Relaxed surfaces of Zr2TiC3 (P-3m1)

Miller indices refer to the conventional cell with roughly a = 3.3 Å, c = 7.9 Å. A slab's termination, or an adsorbate's site, needn't be the most stable one. Unless it was free, the lattice is the bulk crystal's, which may come from another functional.

A (10-12) slab (15 C, 5 Ti and 10 Zr atoms), relaxed in r2SCAN:
30
Lattice="3.2528 0 0 0 9.7278 0 0 0 24.3083" pbc="T T F"
C 0 3.24 7.514
Zr 1.626 1.559 7.559
Zr 1.626 4.913 7.626
C 0 9.592 7.56
C 0 6.56 7.658
Ti 1.626 8.052 7.759
C 1.626 1.605 9.811
C 1.626 7.995 9.83
Zr 0 3.269 9.87
C 1.626 4.922 9.882
Ti 0 6.445 9.889
Zr 0 9.675 9.856
C 0 6.362 12.109
Zr 1.626 8.022 12.14
Zr 1.626 1.645 12.168
C 0 3.304 12.199
Ti 1.626 4.833 12.154
C 0 9.697 12.154
Ti 0 3.221 14.419
C 1.626 4.744 14.426
Zr 0 6.397 14.438
C 1.626 1.672 14.479
C 1.626 8.061 14.498
Zr 0 9.72 14.452
Ti 1.626 1.615 16.549
C 0 0.075 16.748
C 0 3.107 16.65
Zr 1.626 4.754 16.682
Zr 1.626 8.107 16.749
C 0 6.427 16.795
